Relaxed crystal structures

Th7Rh3 (P63mc), relaxed in r2SCAN:
{"group": "P6_3mc", "cell": {"a": 9.999, "c": 6.303}, "sites": [["Th", "2b", "1/3", "2/3", 0], ["Th", "6c", 0.1276, 0.8724, 0.1743], ["Th", "6c", 0.4573, 0.5427, 0.4707], ["Rh", "6c", 0.1855, 0.8145, 0.726]]}

La7Ni3 (P63mc), relaxed in r2SCAN:
{"group": "P6_3mc", "cell": {"a": 10.026, "c": 6.533}, "sites": [["La", "2b", "1/3", "2/3", 0], ["La", "6c", 0.1257, 0.8743, 0.2274], ["La", "6c", 0.4627, 0.5373, 0.546], ["Ni", "6c", 0.1873, 0.8127, 0.7703]]}

La7Ni3 (P63mc), relaxed in PBEsol:
{"group": "P6_3mc", "cell": {"a": 9.883, "c": 6.332}, "sites": [["La", "2b", "1/3", "2/3", 0], ["La", "6c", 0.1257, 0.8743, 0.2219], ["La", "6c", 0.462, 0.538, 0.5337], ["Ni", "6c", 0.1868, 0.8132, 0.7678]]}

Sm7Rh3 (P63mc), relaxed in r2SCAN:
{"group": "P6_3mc", "cell": {"a": 9.952, "c": 6.308}, "sites": [["Sm", "2b", "1/3", "2/3", 0], ["Sm", "6c", 0.1244, 0.8756, 0.2149], ["Sm", "6c", 0.4597, 0.5403, 0.5271], ["Rh", "6c", 0.1892, 0.8108, 0.7798]]}

Sr7Pt3 (P63mc), relaxed in r2SCAN:
{"group": "P6_3mc", "cell": {"a": 10.703, "c": 7.047}, "sites": [["Sr", "2b", "1/3", "2/3", 0], ["Sr", "6c", 0.1251, 0.8749, 0.2206], ["Sr", "6c", 0.4595, 0.5405, 0.5494], ["Pt", "6c", 0.1879, 0.8121, 0.8079]]}
